Relaxed structures from a DFT study of these cases:
- HfCl4 adsorbed on a full inhibitor layer of CF3COOH (bound by CF3COOH + NH2* → C2O2F3* + NH3; 3.4 per nm²) on amorphous Si3N4 with 4.3 NH2 and 4.3 NH per nm²
- the reaction N-H* + HfCl4 → N-HfCl3* + HCl at a full inhibitor layer of CF3COOH (bound by CF3COOH + NH2* → C2O2F3* + NH3; 3.4 per nm²) on amorphous Si3N4 with 4.3 NH2 and 4.3 NH per nm²
- the reaction [C2F3O2]* + HfCl4 → Cl* + [C2F3O2]HfCl3 at a full inhibitor layer of CF3COOH (bound by CF3COOH + NH2* → C2O2F3* + NH3; 3.4 per nm²) on amorphous Si3N4 with 4.3 NH2 and 4.3 NH per nm²
- HfCl4 adsorbed on a full inhibitor layer of CF3COOH (bound by CF3COOH + NH2* → C2O2F3* + NH3; 3.4 per nm²), less one molecule per cell, on amorphous Si3N4 with 4.3 NH2 and 4.3 NH per nm²
- the reaction N-H* + HfCl4 → N-HfCl3* + HCl at a full inhibitor layer of CF3COOH (bound by CF3COOH + NH2* → C2O2F3* + NH3; 3.4 per nm²), less one molecule per cell, on amorphous Si3N4 with 4.3 NH2 and 4.3 NH per nm²
- the reaction [C2F3O2]* + HfCl4 → Cl* + [C2F3O2]HfCl3 at a full inhibitor layer of CF3COOH (bound by CF3COOH + NH2* → C2O2F3* + NH3; 3.4 per nm²), less one molecule per cell, on amorphous Si3N4 with 4.3 NH2 and 4.3 NH per nm²

They can include metastable forms and reference structures, such as a clean host or a free molecule. Learned potentials proposed many of the starting structures, and made any amorphous part.

A slab (C6ClF9H20N42O6Si31), relaxed in r2SCAN+rVV10 with the first 39 atoms held:
115
Lattice="10.7284 0 0 0.5929 10.8538 0 0 0 27.5" pbc="T T F"
H 2.188 4.547 6
H 5.754 2.33 6.18
H 10.494 4.261 6.169
H 3.997 7.335 6.398
H 6.981 8.052 6.417
H 3.483 2.948 6.589
H 6.258 10.457 6.727
H 5.228 4.859 6.786
Si 1.007 4.577 6.898
H 1.956 8.568 7.009
H 10.335 1.802 7.178
N 3.734 6.919 7.282
Si 5.192 1.868 7.478
N 3.711 2.662 7.536
N 8.811 6.255 7.483
H 2.967 10.382 7.474
N 5.474 0.144 7.553
H 8.732 0.884 7.605
H 11.187 8.916 7.608
N 0.959 6.191 7.706
Si 7.428 7.49 7.714
N 8.138 0.096 7.828
Si 4.791 5.75 7.882
Si 2.231 7.385 7.867
N 10.335 8.554 8.019
N 1.193 3.546 8.275
Si 10.277 6.88 8.401
N 3.258 10.443 8.433
Si 10.619 2.415 8.501
N 6.178 6.616 8.522
Si 6.697 0.455 8.707
N 6.376 2.136 8.839
Si 2.889 3.427 8.774
Si 9.291 9.658 8.783
Si 8.696 4.95 8.914
N 7.897 8.588 8.904
N 9.094 3.269 8.985
N 3.942 4.813 9.137
N 2.371 7.853 9.543
Si 2.261 0.8 9.616
N 0.542 1.149 9.574
Si 3.476 9.264 9.638
Si 7.489 3.033 9.839
N 9.803 5.958 9.785
N 7.272 4.741 9.892
N 3.083 2.272 10
N 4.976 8.649 10.031
Si 6.634 8.915 10.034
Si 6.415 6.197 10.211
N 7.111 10.526 10.34
N 9.655 10.524 10.31
Si 3.931 5.091 10.832
N 3.41 10.564 10.806
Si 10.528 0.272 10.915
Si 1.962 7.076 11.103
N 7.044 7.578 11.073
N 5 6.3 11.227
N 2.298 5.34 11.27
Si 10.038 5.751 11.45
N 7.739 2.459 11.471
Si 8.441 10.303 11.496
Si 3.668 2.457 11.618
Si 4.685 7.947 11.637
N 0.959 9.682 11.621
N 4.654 3.807 11.666
N 11.111 7.058 11.743
N 10.519 4.098 11.79
N 3.023 8.006 12.141
N 4.742 1.248 12.158
N 10.477 1.373 12.293
Si 9.401 2.782 12.315
Si 1.433 4.218 12.287
N 8.958 8.832 12.349
Si 4.366 10.698 12.254
Si 10.638 8.566 12.44
Si 6.443 1.667 12.471
N 8.748 6.019 12.529
Si 7.941 7.479 12.486
N 2.222 2.702 12.569
H 4.925 4.135 12.593
N 5.272 9.274 12.616
N 7.406 0.342 12.876
Si 2.127 9.366 12.866
Si 1.279 1.392 13.233
H 8.514 5.249 13.159
N 2.937 10.838 13.31
H 5.484 9.166 13.601
H 7.861 10.645 13.711
N 8.934 3.365 13.846
O 1.289 4.916 13.844
O 6.211 2.539 13.931
O 7.068 7.608 13.934
N 0.846 8.816 13.879
O 6.375 5.474 14.235
O 3.419 5.603 14.159
H 8.134 3.021 14.349
H 9.683 3.603 14.483
C 2.277 5.477 14.509
C 6.483 6.61 14.592
H 0.878 8.265 14.721
O 5.447 0.702 15.016
C 5.709 1.873 14.969
Cl 0.812 1.833 15.181
F 5.149 8.2 15.733
F 4.475 3.65 15.897
C 1.808 5.966 15.9
F 0.498 6.268 15.915
C 5.951 7.139 15.942
C 5.476 2.808 16.173
F 2.483 7.059 16.259
F 6.583 3.519 16.438
F 5.275 6.215 16.601
F 6.98 7.542 16.701
F 2.024 5.011 16.808
F 5.158 2.109 17.254

A molecule (C2Cl3F3HfO2), relaxed in r2SCAN+rVV10:
11
C2Cl3F3HfO2
O 0.141 1.155 0.208
C -1.159 0.935 0.308
O -2.007 1.738 0.541
C -1.533 -0.555 0.094
F -2.422 -0.704 -0.874
F -0.412 -1.274 -0.27
F -1.999 -1.099 1.209
Hf 1.784 0.143 -0.2
Cl 2.302 -1.451 1.383
Cl 1.885 -0.641 -2.366
Cl 3.418 1.751 -0.033

A molecule (C2Cl3F3HfO2), relaxed in r2SCAN+rVV10:
11
C2Cl3F3HfO2
O 0.706 -0.623 0.448
C -0.425 -0.401 -0.093
O -0.732 0.753 -0.462
C -1.386 -1.589 -0.284
F -0.828 -2.476 -1.114
F -1.606 -2.181 0.892
F -2.544 -1.189 -0.793
Hf 1.283 1.445 0.269
Cl 1.877 2.274 -1.794
Cl 0.349 3.029 1.653
Cl 3.307 0.956 1.278

A slab (C6Cl4F9H22HfN43O6Si31), relaxed in r2SCAN+rVV10 with the first 39 atoms held:
122
Lattice="10.7284 0 0 0.5929 10.8538 0 0 0 27.5" pbc="T T F"
H 2.188 4.547 6
H 5.754 2.33 6.18
H 10.494 4.261 6.169
H 3.997 7.335 6.398
H 6.981 8.052 6.417
H 3.483 2.948 6.589
H 6.258 10.457 6.727
H 5.228 4.859 6.786
Si 1.007 4.577 6.898
H 1.956 8.568 7.009
H 10.335 1.802 7.178
N 3.734 6.919 7.282
Si 5.192 1.868 7.478
N 3.711 2.662 7.536
N 8.811 6.255 7.483
H 2.967 10.382 7.474
N 5.474 0.144 7.553
H 8.732 0.884 7.605
H 11.187 8.916 7.608
N 0.959 6.191 7.706
Si 7.428 7.49 7.714
N 8.138 0.096 7.828
Si 4.791 5.75 7.882
Si 2.231 7.385 7.867
N 10.335 8.554 8.019
N 1.193 3.546 8.275
Si 10.277 6.88 8.401
N 3.258 10.443 8.433
Si 10.619 2.415 8.501
N 6.178 6.616 8.522
Si 6.697 0.455 8.707
N 6.376 2.136 8.839
Si 2.889 3.427 8.774
Si 9.291 9.658 8.783
Si 8.696 4.95 8.914
N 7.897 8.588 8.904
N 9.094 3.269 8.985
N 3.942 4.813 9.137
N 2.371 7.853 9.543
Si 2.261 0.795 9.613
N 0.538 1.129 9.551
Si 3.485 9.263 9.635
Si 7.5 3.027 9.843
N 9.802 5.96 9.788
N 7.273 4.739 9.89
N 3.067 2.265 10
N 4.98 8.639 10.031
Si 6.641 8.916 10.039
Si 6.421 6.195 10.213
N 7.099 10.529 10.345
N 9.639 10.511 10.317
Si 3.93 5.099 10.827
N 3.425 10.566 10.809
Si 10.526 0.248 10.882
Si 1.952 7.082 11.107
N 7.057 7.578 11.075
N 5.012 6.294 11.243
N 2.299 5.351 11.283
N 7.808 2.456 11.455
Si 10.03 5.754 11.453
Si 8.415 10.347 11.518
Si 3.685 2.447 11.61
N 4.645 3.796 11.589
Si 4.686 7.942 11.637
N 0.96 9.668 11.606
N 10.523 4.113 11.811
N 11.098 7.062 11.753
N 4.756 1.265 12.224
N 10.51 1.353 12.246
N 3.024 7.992 12.152
Si 9.433 2.759 12.287
Si 1.443 4.226 12.295
Si 4.394 10.706 12.259
Si 10.625 8.577 12.445
N 8.939 8.862 12.385
H 5.075 4.012 12.49
N 8.73 6.021 12.529
Si 7.932 7.495 12.502
Si 6.468 1.792 12.57
N 2.229 2.704 12.576
N 5.276 9.267 12.611
Si 2.129 9.358 12.85
N 7.409 0.404 12.901
Si 1.297 1.367 13.144
H 8.544 5.338 13.258
N 2.935 10.831 13.304
H 5.465 9.131 13.597
H 7.905 10.713 13.747
N 6.207 2.934 13.793
N 9.067 3.194 13.9
O 1.317 4.886 13.875
O 6.998 7.563 13.927
N 0.849 8.827 13.88
H 6.928 3.557 14.124
O 3.512 5.191 14.343
H 9.798 3.69 14.394
H 8.666 2.503 14.52
H 5.458 2.809 14.457
C 2.349 5.193 14.641
O 0.735 1.694 14.731
H 0.913 8.21 14.675
O 7.288 5.558 14.948
C 6.814 6.655 14.879
Cl 5.302 0.114 15.472
F 4.801 7.787 15.465
C 1.32 1.54 15.872
F 0.854 6.446 16.015
C 5.894 7.203 15.994
O 2.51 1.356 16.052
C 1.843 5.533 16.062
F 1.328 4.417 16.618
F 6.554 8.127 16.705
F 10.063 2.459 16.807
F 2.805 5.993 16.834
F 5.516 6.233 16.804
C 0.308 1.576 17.046
F 10.483 0.366 17.164
Hf 4.216 0.748 17.452
Cl 4.219 3.057 17.824
F 0.913 1.9 18.179
Cl 3.267 10.019 18.209
Cl 5.933 0.217 18.916

A slab (C6Cl4F9H22HfN43O6Si31), relaxed in r2SCAN+rVV10 with the first 39 atoms held:
122
Lattice="10.7284 0 0 0.5929 10.8538 0 0 0 27.5" pbc="T T F"
H 2.188 4.547 6
H 5.754 2.33 6.18
H 10.494 4.261 6.169
H 3.997 7.335 6.398
H 6.981 8.052 6.417
H 3.483 2.948 6.589
H 6.258 10.457 6.727
H 5.228 4.859 6.786
Si 1.007 4.577 6.898
H 1.956 8.568 7.009
H 10.335 1.802 7.178
N 3.734 6.919 7.282
Si 5.192 1.868 7.478
N 3.711 2.662 7.536
N 8.811 6.255 7.483
H 2.967 10.382 7.474
N 5.474 0.144 7.553
H 8.732 0.884 7.605
H 11.187 8.916 7.608
N 0.959 6.191 7.706
Si 7.428 7.49 7.714
N 8.138 0.096 7.828
Si 4.791 5.75 7.882
Si 2.231 7.385 7.867
N 10.335 8.554 8.019
N 1.193 3.546 8.275
Si 10.277 6.88 8.401
N 3.258 10.443 8.433
Si 10.619 2.415 8.501
N 6.178 6.616 8.522
Si 6.697 0.455 8.707
N 6.376 2.136 8.839
Si 2.889 3.427 8.774
Si 9.291 9.658 8.783
Si 8.696 4.95 8.914
N 7.897 8.588 8.904
N 9.094 3.269 8.985
N 3.942 4.813 9.137
N 2.371 7.853 9.543
Si 2.272 0.796 9.615
N 0.552 1.153 9.576
Si 3.485 9.262 9.633
N 9.804 5.957 9.789
Si 7.496 3.027 9.855
N 7.27 4.737 9.885
N 3.099 2.263 9.988
N 4.978 8.63 10.011
Si 6.637 8.916 10.04
Si 6.419 6.193 10.212
N 7.101 10.53 10.343
N 9.643 10.561 10.311
Si 3.916 5.102 10.814
N 3.44 10.566 10.804
Si 10.535 0.263 10.904
Si 1.94 7.086 11.105
N 7.045 7.576 11.076
N 5.002 6.288 11.231
N 2.284 5.348 11.26
N 7.776 2.477 11.497
Si 10.019 5.755 11.456
Si 8.423 10.36 11.508
Si 3.69 2.45 11.598
N 4.66 3.809 11.614
Si 4.676 7.934 11.621
N 0.966 9.666 11.586
N 10.504 4.115 11.845
N 11.09 7.06 11.768
N 3.018 7.993 12.144
N 4.754 1.264 12.205
N 10.517 1.356 12.305
Si 9.426 2.759 12.338
Si 1.438 4.228 12.287
N 8.946 8.872 12.326
Si 4.402 10.691 12.258
Si 10.623 8.589 12.448
N 2.236 2.713 12.534
H 4.901 4.186 12.523
N 8.679 6.002 12.489
Si 7.937 7.514 12.49
Si 6.443 1.746 12.593
N 5.287 9.247 12.579
Si 2.128 9.365 12.846
N 7.42 0.397 12.916
Si 1.335 1.383 13.169
H 8.614 5.384 13.289
N 2.95 10.828 13.292
H 5.485 9.107 13.563
H 7.883 10.685 13.747
O 1.36 4.902 13.863
N 0.843 8.865 13.868
N 9.046 3.163 13.969
H 5.321 3.266 14.031
O 7.069 7.545 13.959
N 6.135 2.659 14.076
O 3.562 5.352 14.078
H 6.923 3.254 14.34
H 9.76 3.708 14.439
C 2.432 5.358 14.487
H 8.787 2.408 14.601
H 0.83 8.329 14.721
O 1.031 1.781 14.804
C 7.808 7.564 15.071
O 9.007 7.639 15.104
Cl 5.764 10.496 15.333
O 3.154 1.924 15.565
C 1.947 1.879 15.732
C 2.058 5.874 15.895
F 0.888 6.532 15.884
F 5.686 7.386 16.175
Hf 5.419 1.794 16.373
F 2.991 6.675 16.378
C 7.001 7.411 16.38
Cl 5.089 4.116 16.625
Cl 7.74 1.633 16.704
F 1.913 4.815 16.71
F 7.37 6.255 16.947
C 1.305 1.882 17.143
F 10.854 2.504 17.121
F 7.298 8.401 17.216
F 1.111 0.606 17.5
F 2.088 2.47 18.028
Cl 4.783 1.072 18.478

A slab (C6F9H22N43O6Si31), relaxed in r2SCAN+rVV10 with the first 39 atoms held:
117
Lattice="10.7284 0 0 0.5929 10.8538 0 0 0 25" pbc="T T F"
H 2.188 4.547 6
H 5.754 2.33 6.18
H 10.494 4.261 6.169
H 3.997 7.335 6.398
H 6.981 8.052 6.418
H 3.483 2.948 6.589
H 6.258 10.457 6.727
H 5.228 4.859 6.786
Si 1.007 4.577 6.898
H 1.956 8.568 7.009
H 10.335 1.802 7.179
N 3.734 6.919 7.282
Si 5.192 1.868 7.478
N 3.711 2.662 7.536
N 8.811 6.255 7.483
H 2.967 10.382 7.474
N 5.474 0.144 7.553
H 8.732 0.884 7.606
H 11.187 8.916 7.608
N 0.959 6.191 7.706
Si 7.428 7.49 7.714
N 8.138 0.096 7.828
Si 4.791 5.75 7.882
Si 2.231 7.385 7.867
N 10.335 8.554 8.019
N 1.193 3.546 8.275
Si 10.277 6.88 8.401
N 3.258 10.443 8.433
Si 10.619 2.415 8.501
N 6.178 6.616 8.522
Si 6.697 0.455 8.707
N 6.376 2.136 8.839
Si 2.889 3.427 8.774
Si 9.291 9.658 8.783
Si 8.696 4.95 8.914
N 7.897 8.588 8.904
N 9.094 3.269 8.985
N 3.942 4.813 9.137
N 2.371 7.853 9.543
Si 2.261 0.796 9.613
N 0.54 1.14 9.564
Si 3.48 9.264 9.638
Si 7.497 3.028 9.848
N 9.805 5.955 9.788
N 7.271 4.739 9.886
N 3.087 2.257 9.987
N 4.976 8.646 10.042
Si 6.637 8.915 10.035
Si 6.416 6.193 10.212
N 7.098 10.528 10.343
N 9.64 10.526 10.315
Si 3.929 5.095 10.825
N 3.417 10.566 10.811
Si 10.525 0.257 10.897
Si 1.948 7.082 11.106
N 7.049 7.578 11.07
N 5.005 6.294 11.237
N 2.294 5.349 11.267
N 7.796 2.467 11.472
Si 10.03 5.752 11.454
Si 8.416 10.348 11.51
Si 3.687 2.443 11.599
N 4.661 3.789 11.582
Si 4.678 7.939 11.645
N 0.959 9.67 11.607
N 10.52 4.118 11.844
N 11.094 7.062 11.757
N 4.748 1.256 12.226
N 3.015 7.99 12.157
N 10.498 1.355 12.274
Si 9.425 2.762 12.307
Si 1.452 4.223 12.291
Si 4.379 10.701 12.261
Si 10.621 8.58 12.446
N 8.94 8.864 12.364
N 2.224 2.699 12.531
H 5.025 4.044 12.498
N 8.703 6.005 12.501
Si 7.938 7.497 12.48
Si 6.452 1.782 12.579
N 5.264 9.262 12.635
N 7.4 0.397 12.899
Si 2.12 9.361 12.863
Si 1.301 1.384 13.168
H 8.596 5.342 13.261
N 2.935 10.83 13.314
H 5.374 9.094 13.63
H 7.919 10.703 13.744
N 6.173 2.832 13.878
N 9.034 3.209 13.93
O 1.405 4.924 13.867
O 6.984 7.508 13.893
N 0.832 8.837 13.88
O 3.636 5.22 14.092
H 6.867 3.465 14.24
H 5.323 2.785 14.42
H 9.814 3.629 14.424
H 8.663 2.473 14.52
C 2.501 5.341 14.471
O 0.828 1.79 14.74
H 0.842 8.267 14.71
C 7.545 7.494 15.095
O 8.718 7.469 15.343
O 2.884 2.246 15.585
C 1.696 2.132 15.686
C 2.212 6.047 15.816
F 2.886 7.205 15.865
F 5.547 8.47 15.925
F 0.916 6.317 15.998
F 5.813 6.328 16.2
C 6.451 7.504 16.186
F 10.847 3.486 16.802
F 2.629 5.276 16.824
C 0.931 2.425 16.996
F 0.169 1.384 17.349
F 6.969 7.728 17.383
F 1.761 2.706 17.987

A slab (C6F9H22N43O6Si31), relaxed in r2SCAN+rVV10 with the first 39 atoms held:
117
Lattice="10.7284 0 0 0.5929 10.8538 0 0 0 25" pbc="T T F"
H 2.188 4.547 6
H 5.754 2.33 6.18
H 10.494 4.261 6.169
H 3.997 7.335 6.398
H 6.981 8.052 6.418
H 3.483 2.948 6.589
H 6.258 10.457 6.727
H 5.228 4.859 6.786
Si 1.007 4.577 6.898
H 1.956 8.568 7.009
H 10.335 1.802 7.179
N 3.734 6.919 7.282
Si 5.192 1.868 7.478
N 3.711 2.662 7.536
N 8.811 6.255 7.483
H 2.967 10.382 7.474
N 5.474 0.144 7.553
H 8.732 0.884 7.606
H 11.187 8.916 7.608
N 0.959 6.191 7.706
Si 7.428 7.49 7.714
N 8.138 0.096 7.828
Si 4.791 5.75 7.882
Si 2.231 7.385 7.867
N 10.335 8.554 8.019
N 1.193 3.546 8.275
Si 10.277 6.88 8.401
N 3.258 10.443 8.433
Si 10.619 2.415 8.501
N 6.178 6.616 8.522
Si 6.697 0.455 8.707
N 6.376 2.136 8.839
Si 2.889 3.427 8.774
Si 9.291 9.658 8.783
Si 8.696 4.95 8.914
N 7.897 8.588 8.904
N 9.094 3.269 8.985
N 3.942 4.813 9.137
N 2.371 7.853 9.543
Si 2.261 0.797 9.611
N 0.539 1.137 9.557
Si 3.481 9.263 9.636
Si 7.497 3.026 9.85
N 9.801 5.958 9.791
N 7.274 4.74 9.893
N 3.084 2.259 9.989
N 4.977 8.642 10.032
Si 6.639 8.918 10.035
Si 6.418 6.195 10.212
N 7.099 10.53 10.342
N 9.64 10.521 10.316
Si 3.931 5.095 10.826
N 3.415 10.565 10.808
Si 10.524 0.259 10.891
Si 1.954 7.08 11.105
N 7.051 7.579 11.074
N 5.009 6.293 11.243
N 2.298 5.349 11.272
N 7.795 2.463 11.471
Si 10.03 5.756 11.459
Si 8.416 10.348 11.513
Si 3.685 2.444 11.603
N 4.658 3.791 11.588
Si 4.684 7.943 11.636
N 0.961 9.676 11.606
N 10.522 4.121 11.84
N 11.099 7.063 11.751
N 4.748 1.258 12.226
N 3.022 7.993 12.152
N 10.498 1.357 12.261
Si 9.426 2.762 12.306
Si 1.451 4.225 12.293
Si 4.379 10.706 12.254
Si 10.629 8.58 12.437
N 8.945 8.862 12.368
N 2.223 2.699 12.538
H 5.026 4.042 12.503
N 8.733 6.029 12.543
Si 7.936 7.501 12.492
Si 6.455 1.783 12.584
N 5.269 9.272 12.613
N 7.394 0.391 12.9
Si 2.126 9.363 12.854
Si 1.293 1.382 13.165
H 8.516 5.317 13.236
N 2.936 10.833 13.311
H 5.443 9.129 13.6
H 7.924 10.704 13.75
N 6.18 2.82 13.89
N 9.036 3.214 13.913
O 1.407 4.878 13.888
O 7.019 7.618 13.919
N 0.843 8.819 13.875
H 6.808 3.541 14.206
O 3.634 5.177 14.176
H 5.312 2.789 14.404
H 9.792 3.648 14.426
H 8.586 2.537 14.514
C 2.5 5.163 14.573
O 0.78 1.723 14.739
H 0.923 8.185 14.655
O 7.046 5.58 14.917
C 6.745 6.737 14.87
F 4.76 7.867 15.501
C 1.586 2.05 15.737
O 2.736 2.381 15.671
C 2.159 5.555 16.029
C 5.941 7.434 15.993
F 1.908 6.884 16.079
F 6.607 8.508 16.443
F 1.064 4.926 16.477
F 3.167 5.296 16.843
F 10.348 2.517 17.003
F 5.71 6.617 17.002
C 0.826 1.935 17.079
F 0.641 0.638 17.372
F 1.509 2.499 18.065

A slab (C6Cl4F9H22HfN43O6Si31), relaxed in r2SCAN+rVV10 with the first 39 atoms held:
122
Lattice="10.7284 0 0 0.5929 10.8538 0 0 0 27.5" pbc="T T F"
H 2.188 4.547 6
H 5.754 2.33 6.18
H 10.494 4.261 6.169
H 3.997 7.335 6.398
H 6.981 8.052 6.417
H 3.483 2.948 6.589
H 6.258 10.457 6.727
H 5.228 4.859 6.786
Si 1.007 4.577 6.898
H 1.956 8.568 7.009
H 10.335 1.802 7.178
N 3.734 6.919 7.282
Si 5.192 1.868 7.478
N 3.711 2.662 7.536
N 8.811 6.255 7.483
H 2.967 10.382 7.474
N 5.474 0.144 7.553
H 8.732 0.884 7.605
H 11.187 8.916 7.608
N 0.959 6.191 7.706
Si 7.428 7.49 7.714
N 8.138 0.096 7.828
Si 4.791 5.75 7.882
Si 2.231 7.385 7.867
N 10.335 8.554 8.019
N 1.193 3.546 8.275
Si 10.277 6.88 8.401
N 3.258 10.443 8.433
Si 10.619 2.415 8.501
N 6.178 6.616 8.522
Si 6.697 0.455 8.707
N 6.376 2.136 8.839
Si 2.889 3.427 8.774
Si 9.291 9.658 8.783
Si 8.696 4.95 8.914
N 7.897 8.588 8.904
N 9.094 3.269 8.985
N 3.942 4.813 9.137
N 2.371 7.853 9.543
Si 2.265 0.796 9.614
N 0.541 1.14 9.563
Si 3.481 9.264 9.636
Si 7.495 3.03 9.846
N 9.807 5.952 9.791
N 7.272 4.741 9.888
N 3.093 2.258 9.982
N 4.976 8.639 10.033
Si 6.635 8.917 10.033
Si 6.413 6.193 10.209
N 7.1 10.527 10.341
N 9.639 10.52 10.316
Si 3.926 5.096 10.831
N 3.42 10.563 10.807
Si 10.526 0.254 10.892
Si 1.95 7.082 11.107
N 7.059 7.573 11.061
N 5.007 6.296 11.242
N 2.289 5.347 11.274
N 7.798 2.486 11.474
Si 10.036 5.753 11.458
Si 8.413 10.348 11.514
Si 3.69 2.443 11.596
N 4.657 3.798 11.607
Si 4.672 7.944 11.64
N 0.96 9.672 11.604
N 11.095 7.064 11.756
N 10.505 4.12 11.87
N 4.758 1.255 12.19
N 3.016 7.995 12.153
N 10.495 1.353 12.268
Si 9.416 2.744 12.28
Si 1.452 4.224 12.312
Si 4.392 10.705 12.255
Si 10.628 8.583 12.447
N 8.939 8.861 12.376
N 2.216 2.694 12.51
H 5.01 4.065 12.525
N 8.727 6.028 12.526
Si 7.937 7.502 12.473
Si 6.455 1.785 12.607
N 5.278 9.261 12.613
N 7.41 0.399 12.894
Si 2.125 9.368 12.857
Si 1.303 1.383 13.167
H 8.519 5.355 13.247
N 2.944 10.833 13.302
H 5.467 9.161 13.604
H 7.967 10.741 13.766
N 6.194 2.781 13.95
O 1.4 4.864 13.903
O 7.029 7.565 13.929
N 0.842 8.836 13.876
N 9.06 3.011 13.998
O 3.61 5.283 14.156
H 5.236 2.65 14.284
H 9.775 3.624 14.391
H 9.233 2.111 14.458
C 2.487 5.211 14.579
O 6.842 5.455 14.663
H 0.899 8.243 14.689
O 0.839 1.714 14.754
C 6.713 6.656 14.802
O 2.849 2.484 15.445
Cl 4.831 0.034 15.636
Hf 7.262 3.402 15.598
C 1.779 2 15.668
F 4.931 7.841 15.741
C 2.133 5.586 16.04
F 1.413 6.732 16.043
H 6.004 0.404 16.077
C 6.117 7.302 16.074
Cl 7.997 1.229 16.375
F 6.932 8.265 16.501
F 1.392 4.647 16.627
Cl 9.004 4.786 16.551
F 3.226 5.784 16.754
F 5.941 6.425 17.036
F 1.16 0.262 17.122
C 1.319 1.595 17.084
Cl 5.488 3.476 17.096
F 0.153 2.168 17.39
F 2.225 1.945 17.983

A slab (C6Cl3F9H21HfN43O6Si31), relaxed in r2SCAN+rVV10 with the first 39 atoms held:
120
Lattice="10.7284 0 0 0.5929 10.8538 0 0 0 27.5" pbc="T T F"
H 2.188 4.547 6
H 5.754 2.33 6.18
H 10.494 4.261 6.169
H 3.997 7.335 6.398
H 6.981 8.052 6.417
H 3.483 2.948 6.589
H 6.258 10.457 6.727
H 5.228 4.859 6.786
Si 1.007 4.577 6.898
H 1.956 8.568 7.009
H 10.335 1.802 7.178
N 3.734 6.919 7.282
Si 5.192 1.868 7.478
N 3.711 2.662 7.536
N 8.811 6.255 7.483
H 2.967 10.382 7.474
N 5.474 0.144 7.553
H 8.732 0.884 7.605
H 11.187 8.916 7.608
N 0.959 6.191 7.706
Si 7.428 7.49 7.714
N 8.138 0.096 7.828
Si 4.791 5.75 7.882
Si 2.231 7.385 7.867
N 10.335 8.554 8.019
N 1.193 3.546 8.275
Si 10.277 6.88 8.401
N 3.258 10.443 8.433
Si 10.619 2.415 8.501
N 6.178 6.616 8.522
Si 6.697 0.455 8.707
N 6.376 2.136 8.839
Si 2.889 3.427 8.774
Si 9.291 9.658 8.783
Si 8.696 4.95 8.914
N 7.897 8.588 8.904
N 9.094 3.269 8.985
N 3.942 4.813 9.137
N 2.371 7.853 9.543
Si 2.264 0.797 9.613
N 0.541 1.142 9.566
Si 3.48 9.263 9.635
Si 7.496 3.029 9.847
N 9.807 5.952 9.79
N 7.273 4.741 9.89
N 3.09 2.259 9.986
N 4.976 8.641 10.033
Si 6.636 8.918 10.032
Si 6.413 6.193 10.208
N 7.1 10.528 10.343
N 9.638 10.525 10.316
Si 3.927 5.093 10.83
N 3.418 10.562 10.805
Si 10.525 0.255 10.895
Si 1.949 7.077 11.105
N 7.053 7.575 11.061
N 5.006 6.294 11.24
N 2.289 5.342 11.271
N 7.798 2.487 11.476
Si 10.035 5.749 11.458
Si 8.413 10.348 11.515
Si 3.69 2.441 11.601
N 4.658 3.795 11.606
Si 4.674 7.941 11.636
N 0.96 9.669 11.602
N 11.096 7.06 11.755
N 10.504 4.113 11.86
N 3.017 7.99 12.15
N 4.755 1.251 12.198
Si 4.386 10.702 12.25
N 10.496 1.35 12.276
Si 9.415 2.741 12.287
Si 1.447 4.219 12.306
Si 10.63 8.579 12.445
N 8.946 8.86 12.366
N 2.219 2.693 12.523
H 5.023 4.06 12.519
N 8.734 6.032 12.533
Si 7.94 7.506 12.469
Si 6.456 1.787 12.612
N 5.272 9.261 12.616
N 7.402 0.394 12.895
Si 2.126 9.362 12.854
Si 1.307 1.377 13.175
H 8.445 5.328 13.195
N 2.944 10.823 13.299
H 5.435 9.13 13.608
H 8.029 10.778 13.79
N 6.182 2.791 13.944
O 1.387 4.874 13.889
O 7.038 7.595 13.915
N 0.844 8.831 13.875
N 9.057 3.033 13.999
O 3.595 5.299 14.149
H 5.218 2.674 14.265
H 9.74 3.692 14.377
H 9.263 2.16 14.495
C 2.464 5.26 14.556
O 6.823 5.506 14.703
H 0.892 8.244 14.693
O 0.848 1.709 14.762
C 6.727 6.709 14.819
O 2.97 2.04 15.47
Hf 7.234 3.379 15.625
C 1.815 1.82 15.688
F 5.135 8.17 15.737
C 2.093 5.669 16
F 1.069 6.543 15.996
C 6.212 7.432 16.085
Cl 7.923 1.236 16.376
F 7.159 8.263 16.522
Cl 8.982 4.761 16.575
F 3.122 6.237 16.607
F 1.713 4.594 16.696
Cl 5.395 3.607 17.035
F 5.878 6.599 17.041
C 1.251 1.568 17.101
F 0.906 0.273 17.197
F 0.169 2.309 17.331
F 2.166 1.836 18.02
